Relaxed structures from a DFT study of tBuOH adsorbed on bare Rh(111)

They can include metastable forms and reference structures, such as a clean host or a free molecule. Learned potentials proposed many of the starting structures, and made any amorphous part.

A slab (C4H10ORh64), relaxed in r2SCAN+rVV10 with the first 32 atoms held:
79
Lattice="10.7142 0 0 -5.3571 9.2788 0 0 0 27" pbc="T T F"
Rh 0 1.546 5
Rh 2.679 1.546 5
Rh 5.357 1.546 5
Rh 8.036 1.546 5
Rh -1.339 3.866 5
Rh 1.339 3.866 5
Rh 4.018 3.866 5
Rh 6.696 3.866 5
Rh -2.679 6.186 5
Rh 0 6.186 5
Rh 2.679 6.186 5
Rh 5.357 6.186 5
Rh -4.018 8.506 5
Rh -1.339 8.506 5
Rh 1.339 8.506 5
Rh 4.018 8.506 5
Rh 1.339 0.773 7.187
Rh 4.018 0.773 7.187
Rh 6.696 0.773 7.187
Rh 9.375 0.773 7.187
Rh 0 3.093 7.187
Rh 2.679 3.093 7.187
Rh 5.357 3.093 7.187
Rh 8.036 3.093 7.187
Rh -1.339 5.413 7.187
Rh 1.339 5.413 7.187
Rh 4.018 5.413 7.187
Rh 6.696 5.413 7.187
Rh -2.679 7.732 7.187
Rh 0 7.732 7.187
Rh 2.679 7.732 7.187
Rh 5.357 7.732 7.187
Rh 2.673 0.002 9.329
Rh 5.353 0 9.334
Rh 8.03 0.001 9.334
Rh 10.709 0.003 9.335
Rh -1.343 2.326 9.336
Rh 1.333 2.326 9.338
Rh 4.013 2.323 9.336
Rh 6.691 2.323 9.337
Rh -2.682 4.644 9.333
Rh 2.672 4.644 9.334
Rh 5.352 4.643 9.335
Rh -4.019 6.962 9.333
Rh 4.01 6.962 9.335
Rh -0.005 4.65 9.354
Rh -1.339 6.959 9.353
Rh 1.325 6.956 9.356
Rh -0.008 1.545 11.49
Rh 2.673 1.546 11.489
Rh 8.027 1.549 11.491
Rh 5.35 1.551 11.493
Rh -1.358 3.86 11.486
Rh 1.344 3.854 11.49
Rh 4.016 3.868 11.489
Rh 6.684 3.869 11.49
Rh -2.706 6.193 11.486
Rh 2.692 6.193 11.484
Rh 5.351 6.191 11.49
Rh -4.027 8.512 11.491
Rh -1.356 8.528 11.483
Rh 1.336 8.521 11.484
Rh 4.011 8.512 11.491
Rh 0.001 6.185 11.569
H 1.18 4.041 13.828
O -0.048 6.429 13.769
H -1.283 3.987 13.86
H -0.814 7.017 13.858
C 1.205 4.652 14.743
H 2.082 5.301 14.7
C -1.305 4.59 14.78
H -2.218 5.191 14.769
C -0.066 5.461 14.878
H -1.353 3.898 15.624
H 1.305 3.967 15.587
C -0.065 6.292 16.154
H -0.964 6.909 16.215
H 0.81 6.942 16.181
H -0.046 5.639 17.028

A slab (C4H10ORh64), relaxed in r2SCAN+rVV10 with the first 32 atoms held:
79
Lattice="10.7142 0 0 -5.3571 9.2788 0 0 0 27" pbc="T T F"
Rh 0 1.546 5
Rh 2.679 1.546 5
Rh 5.357 1.546 5
Rh 8.036 1.546 5
Rh -1.339 3.866 5
Rh 1.339 3.866 5
Rh 4.018 3.866 5
Rh 6.696 3.866 5
Rh -2.679 6.186 5
Rh 0 6.186 5
Rh 2.679 6.186 5
Rh 5.357 6.186 5
Rh -4.018 8.506 5
Rh -1.339 8.506 5
Rh 1.339 8.506 5
Rh 4.018 8.506 5
Rh 1.339 0.773 7.187
Rh 4.018 0.773 7.187
Rh 6.696 0.773 7.187
Rh 9.375 0.773 7.187
Rh 0 3.093 7.187
Rh 2.679 3.093 7.187
Rh 5.357 3.093 7.187
Rh 8.036 3.093 7.187
Rh -1.339 5.413 7.187
Rh 1.339 5.413 7.187
Rh 4.018 5.413 7.187
Rh 6.696 5.413 7.187
Rh -2.679 7.732 7.187
Rh 0 7.732 7.187
Rh 2.679 7.732 7.187
Rh 5.357 7.732 7.187
Rh -0.004 0.005 9.334
Rh 2.672 0.005 9.335
Rh 5.352 0.003 9.337
Rh 8.031 0.003 9.336
Rh -1.342 2.322 9.333
Rh 4.01 2.324 9.334
Rh 6.691 2.322 9.336
Rh -2.679 4.641 9.336
Rh 5.353 4.644 9.33
Rh -1.341 6.958 9.336
Rh 1.335 6.959 9.334
Rh 4.013 6.96 9.332
Rh 6.692 6.962 9.335
Rh 1.335 2.335 9.358
Rh 0.002 4.638 9.354
Rh 2.669 4.64 9.352
Rh -0.014 1.534 11.482
Rh 2.679 1.538 11.487
Rh 8.024 1.547 11.489
Rh 5.35 1.55 11.493
Rh -1.369 3.867 11.488
Rh 4.031 3.869 11.482
Rh 6.684 3.872 11.49
Rh -2.694 6.193 11.49
Rh -0.014 6.208 11.491
Rh 2.681 6.203 11.483
Rh 5.35 6.191 11.492
Rh -4.025 8.507 11.491
Rh -1.348 8.512 11.489
Rh 1.334 8.513 11.49
Rh 4.009 8.508 11.493
Rh 1.326 3.865 11.569
O 1.571 3.844 13.772
H 2.426 4.296 13.843
H -0.147 5.974 13.823
H -1.103 3.699 13.861
C 0.424 5.775 14.743
H 1.346 6.361 14.708
H -0.317 2.394 14.771
C -0.55 3.46 14.782
C 0.711 4.291 14.88
H -1.208 3.676 15.625
H -0.181 6.126 15.582
H 1.718 2.923 16.212
C 1.483 3.987 16.155
H 2.416 4.555 16.187
H 0.892 4.264 17.029

A slab (C4H10ORh64), relaxed in r2SCAN+rVV10 with the first 32 atoms held:
79
Lattice="10.7142 0 0 -5.3571 9.2788 0 0 0 27" pbc="T T F"
Rh 0 1.546 5
Rh 2.679 1.546 5
Rh 5.357 1.546 5
Rh 8.036 1.546 5
Rh -1.339 3.866 5
Rh 1.339 3.866 5
Rh 4.018 3.866 5
Rh 6.696 3.866 5
Rh -2.679 6.186 5
Rh 0 6.186 5
Rh 2.679 6.186 5
Rh 5.357 6.186 5
Rh -4.018 8.506 5
Rh -1.339 8.506 5
Rh 1.339 8.506 5
Rh 4.018 8.506 5
Rh 1.339 0.773 7.187
Rh 4.018 0.773 7.187
Rh 6.696 0.773 7.187
Rh 9.375 0.773 7.187
Rh 0 3.093 7.187
Rh 2.679 3.093 7.187
Rh 5.357 3.093 7.187
Rh 8.036 3.093 7.187
Rh -1.339 5.413 7.187
Rh 1.339 5.413 7.187
Rh 4.018 5.413 7.187
Rh 6.696 5.413 7.187
Rh -2.679 7.732 7.187
Rh 0 7.732 7.187
Rh 2.679 7.732 7.187
Rh 5.357 7.732 7.187
Rh 2.674 0.001 9.334
Rh 5.352 0.001 9.332
Rh 8.031 0.002 9.334
Rh 10.708 0.002 9.329
Rh 1.334 2.323 9.336
Rh 4.012 2.323 9.337
Rh 6.693 2.324 9.334
Rh 9.369 2.325 9.337
Rh -0.008 4.644 9.337
Rh 2.673 4.642 9.336
Rh 5.354 4.644 9.335
Rh 1.332 6.962 9.336
Rh 4.016 6.961 9.335
Rh -2.685 4.652 9.354
Rh -4.018 6.96 9.352
Rh -1.353 6.959 9.355
Rh -0.006 1.547 11.489
Rh 8.026 1.546 11.489
Rh 2.671 1.552 11.494
Rh 5.349 1.55 11.492
Rh -1.339 3.852 11.49
Rh 1.338 3.867 11.491
Rh 4.009 3.87 11.492
Rh 6.678 3.858 11.481
Rh 0.012 6.193 11.491
Rh 2.674 6.192 11.489
Rh 5.334 6.189 11.488
Rh -4.033 8.53 11.482
Rh -1.344 8.527 11.482
Rh 1.333 8.514 11.489
Rh 4.009 8.512 11.491
Rh -2.678 6.184 11.569
O -2.9 6.334 13.767
H -1.468 4.069 13.851
H -0.169 6.166 13.857
H -3.04 7.29 13.855
H 7.71 3.942 14.735
H -0.733 7.595 14.746
C -2 4.37 14.767
C -0.676 6.504 14.773
C -2.054 5.878 14.882
H -1.455 3.948 15.613
H -0.054 6.207 15.62
H 6.941 5.891 16.187
C -2.769 6.315 16.152
H -2.846 7.405 16.197
H -2.214 5.982 17.03

A slab (C4H10ORh64), relaxed in r2SCAN+rVV10 with the first 32 atoms held:
79
Lattice="10.7142 0 0 -5.3571 9.2788 0 0 0 27" pbc="T T F"
Rh 0 1.546 5
Rh 2.679 1.546 5
Rh 5.357 1.546 5
Rh 8.036 1.546 5
Rh -1.339 3.866 5
Rh 1.339 3.866 5
Rh 4.018 3.866 5
Rh 6.696 3.866 5
Rh -2.679 6.186 5
Rh 0 6.186 5
Rh 2.679 6.186 5
Rh 5.357 6.186 5
Rh -4.018 8.506 5
Rh -1.339 8.506 5
Rh 1.339 8.506 5
Rh 4.018 8.506 5
Rh 1.339 0.773 7.187
Rh 4.018 0.773 7.187
Rh 6.696 0.773 7.187
Rh 9.375 0.773 7.187
Rh 0 3.093 7.187
Rh 2.679 3.093 7.187
Rh 5.357 3.093 7.187
Rh 8.036 3.093 7.187
Rh -1.339 5.413 7.187
Rh 1.339 5.413 7.187
Rh 4.018 5.413 7.187
Rh 6.696 5.413 7.187
Rh -2.679 7.732 7.187
Rh 0 7.732 7.187
Rh 2.679 7.732 7.187
Rh 5.357 7.732 7.187
Rh 8.028 0.002 9.337
Rh 10.709 0.004 9.329
Rh 1.337 2.32 9.334
Rh 4.013 2.32 9.335
Rh 6.691 2.321 9.333
Rh 9.371 2.323 9.334
Rh -0.006 4.645 9.335
Rh 2.674 4.643 9.336
Rh 5.352 4.643 9.337
Rh 8.032 4.643 9.332
Rh -4.021 6.963 9.334
Rh 1.332 6.963 9.337
Rh 4.012 6.962 9.337
Rh 2.678 -0.001 9.352
Rh 5.344 0 9.354
Rh -1.346 6.972 9.356
Rh -0.009 1.551 11.491
Rh 2.664 1.565 11.487
Rh 5.355 1.567 11.48
Rh 8.031 1.555 11.489
Rh -1.349 3.867 11.489
Rh 1.332 3.868 11.489
Rh 4.011 3.872 11.491
Rh 6.689 3.871 11.492
Rh -2.699 6.18 11.483
Rh 0 6.171 11.49
Rh 2.677 6.186 11.491
Rh 5.349 6.189 11.494
Rh -4.046 8.506 11.483
Rh 1.353 8.512 11.491
Rh 4.015 8.511 11.489
Rh -1.337 8.506 11.569
H 1.116 8.421 13.83
O -1.561 8.65 13.765
H -0.155 6.309 13.878
H -2.47 8.326 13.865
H 5.88 0.587 14.681
C 0.609 8.78 14.74
H -1.665 6.165 14.798
C -0.671 6.62 14.799
C -0.752 8.133 14.881
H -0.105 6.221 15.644
H 1.241 8.514 15.588
H 3.816 0.398 16.166
H -2.457 8.157 16.215
C -1.455 8.589 16.151
H -0.894 8.267 17.029

A slab (C4H10ORh64), relaxed in rev-vdW-DF2 with the first 32 atoms held:
79
Lattice="10.7806 0 0 -5.3903 9.3363 0 0 0 27.1674" pbc="T T F"
Rh 0 1.556 5.031
Rh 2.696 1.556 5.031
Rh 5.39 1.556 5.031
Rh 8.086 1.556 5.031
Rh -1.347 3.89 5.031
Rh 1.347 3.89 5.031
Rh 4.043 3.89 5.031
Rh 6.737 3.89 5.031
Rh -2.696 6.224 5.031
Rh 0 6.224 5.031
Rh 2.696 6.224 5.031
Rh 5.39 6.224 5.031
Rh -4.043 8.559 5.031
Rh -1.347 8.559 5.031
Rh 1.347 8.559 5.031
Rh 4.043 8.559 5.031
Rh 1.347 0.778 7.232
Rh 4.043 0.778 7.232
Rh 6.737 0.778 7.232
Rh 9.433 0.778 7.232
Rh 0 3.112 7.232
Rh 2.696 3.112 7.232
Rh 5.39 3.112 7.232
Rh 8.086 3.112 7.232
Rh -1.347 5.447 7.232
Rh 1.347 5.447 7.232
Rh 4.043 5.447 7.232
Rh 6.738 5.447 7.232
Rh -2.696 7.78 7.232
Rh 0 7.78 7.232
Rh 2.696 7.78 7.232
Rh 5.39 7.78 7.232
Rh 2.689 0.002 9.394
Rh 5.384 0.002 9.392
Rh 8.08 0.003 9.394
Rh 10.773 0.003 9.389
Rh 1.342 2.338 9.396
Rh 4.036 2.338 9.397
Rh 6.733 2.339 9.394
Rh 9.426 2.34 9.396
Rh -2.702 4.681 9.415
Rh -0.008 4.673 9.396
Rh 2.689 4.671 9.396
Rh 5.386 4.673 9.395
Rh -4.043 7.004 9.412
Rh -1.363 7.002 9.416
Rh 1.339 7.005 9.396
Rh 4.04 7.005 9.395
Rh -0.007 1.557 11.561
Rh 2.688 1.562 11.566
Rh 5.382 1.56 11.564
Rh 8.076 1.557 11.561
Rh -1.346 3.877 11.56
Rh 1.345 3.892 11.563
Rh 4.033 3.894 11.564
Rh 6.72 3.883 11.553
Rh -2.694 6.221 11.641
Rh 0.012 6.23 11.561
Rh 2.689 6.23 11.561
Rh 5.367 6.228 11.56
Rh -4.057 8.583 11.555
Rh -1.353 8.579 11.554
Rh 1.341 8.566 11.561
Rh 4.034 8.565 11.563
O -2.945 6.39 13.862
H -3.085 7.359 13.929
H -1.537 4.115 13.989
H -0.213 6.24 13.985
H 7.708 4.003 14.897
C -2.061 4.433 14.912
C -0.726 6.571 14.909
H -0.778 7.671 14.893
C -2.112 5.948 15.004
H -1.505 4.021 15.767
H -0.106 6.262 15.764
H 6.917 5.983 16.285
C -2.851 6.407 16.259
H -2.926 7.506 16.289
H -2.308 6.084 17.159

A slab (C4H10ORh64), relaxed in vdW-DF2 with the first 32 atoms held:
79
Lattice="11.1738 0 0 -5.5869 9.6768 0 0 0 28.1583" pbc="T T F"
Rh 0 1.612 5.215
Rh 2.794 1.612 5.215
Rh 5.587 1.612 5.215
Rh 8.381 1.612 5.215
Rh -1.396 4.032 5.215
Rh 1.396 4.032 5.215
Rh 4.19 4.032 5.215
Rh 6.983 4.032 5.215
Rh -2.794 6.451 5.215
Rh 0 6.451 5.215
Rh 2.794 6.451 5.215
Rh 5.587 6.451 5.215
Rh -4.19 8.871 5.215
Rh -1.396 8.871 5.215
Rh 1.396 8.871 5.215
Rh 4.19 8.871 5.215
Rh 1.396 0.806 7.495
Rh 4.19 0.806 7.495
Rh 6.983 0.806 7.495
Rh 9.777 0.806 7.495
Rh 0 3.226 7.495
Rh 2.794 3.226 7.495
Rh 5.587 3.226 7.495
Rh 8.381 3.226 7.495
Rh -1.396 5.645 7.495
Rh 1.396 5.645 7.495
Rh 4.19 5.645 7.495
Rh 6.983 5.645 7.495
Rh -2.794 8.064 7.495
Rh 0 8.064 7.495
Rh 2.794 8.064 7.495
Rh 5.587 8.064 7.495
Rh 2.788 0.001 9.732
Rh 5.581 0.002 9.731
Rh 8.375 0.003 9.733
Rh 11.167 0.003 9.727
Rh 1.391 2.423 9.735
Rh 4.184 2.423 9.736
Rh 6.979 2.425 9.732
Rh 9.77 2.425 9.734
Rh -0.007 4.843 9.733
Rh 2.788 4.842 9.735
Rh 5.583 4.843 9.734
Rh 1.389 7.261 9.733
Rh 4.188 7.261 9.733
Rh -2.8 4.854 9.757
Rh -4.19 7.259 9.753
Rh -1.413 7.255 9.758
Rh -0.007 1.615 11.983
Rh 2.786 1.619 11.986
Rh 5.579 1.617 11.985
Rh 8.372 1.614 11.982
Rh -1.393 4.017 11.977
Rh 1.394 4.034 11.984
Rh 4.181 4.035 11.984
Rh 6.965 4.022 11.973
Rh 0.015 6.457 11.976
Rh 2.787 6.457 11.982
Rh 5.56 6.455 11.978
Rh -4.206 8.899 11.975
Rh -1.399 8.893 11.972
Rh 1.391 8.878 11.982
Rh 4.182 8.877 11.983
Rh -2.791 6.449 12.071
O -3.09 6.611 14.426
H -3.327 7.554 14.501
H -1.563 4.416 14.661
H -0.354 6.652 14.695
H 8.072 4.221 15.52
C -2.124 4.706 15.555
C -2.274 6.228 15.635
C -0.918 6.947 15.585
H -1.047 8.033 15.562
H -1.579 4.341 16.429
H -0.323 6.691 16.466
H 7.098 6.166 16.854
C -3.099 6.652 16.863
H -3.246 7.736 16.878
H -2.577 6.372 17.781
